Relaxed structures: Fm-3m CdO(100) on Cmcm InI(010)

2 cells of CdO(100) on 1 of InI(010), with [010] along [001]; the film is strained by +3.1% and +0.1% in the plane and −1.2% along its normal. The learned potential PET-MAD placed the film on the substrate, for up to three pairs of terminations. DFT then relaxed up to 6 Å on each side of the interface, with the rest of the substrate held and the rest of the film rigid, and the same atoms of each slab alone.

The strained slab of Fm-3m CdO(100) alone (20 Cd and 20 O atoms), relaxed in r2SCAN+rVV10:
40
Lattice="4.711 0 0 0 4.8519 0 0 0 34.56" pbc="T T F"
O 1.168 0.94 6.862
Cd 3.526 0.939 6.873
Cd 1.171 3.365 6.873
O 3.524 3.366 6.862
Cd 1.169 0.938 9.166
O 3.523 0.941 9.174
O 1.168 3.367 9.174
Cd 3.524 3.364 9.166
O 1.168 0.94 11.472
Cd 3.524 0.94 11.472
Cd 1.168 3.366 11.472
O 3.524 3.366 11.472
Cd 1.168 0.94 13.795
O 3.524 0.94 13.795
O 1.168 3.366 13.795
Cd 3.524 3.366 13.795
O 1.168 0.94 16.119
Cd 3.524 0.94 16.119
Cd 1.168 3.366 16.119
O 3.524 3.366 16.119
Cd 1.168 0.94 18.442
O 3.524 0.94 18.442
O 1.168 3.366 18.442
Cd 3.524 3.366 18.442
O 1.168 0.94 20.765
Cd 3.524 0.94 20.765
Cd 1.168 3.366 20.765
O 3.524 3.366 20.765
Cd 1.168 0.94 23.089
O 3.524 0.94 23.089
O 1.168 3.366 23.089
Cd 3.524 3.366 23.089
O 1.169 0.941 25.385
Cd 3.525 0.939 25.394
Cd 1.169 3.365 25.394
O 3.524 3.366 25.385
Cd 1.17 0.94 27.685
O 3.523 0.94 27.698
O 1.167 3.366 27.698
Cd 3.526 3.366 27.685
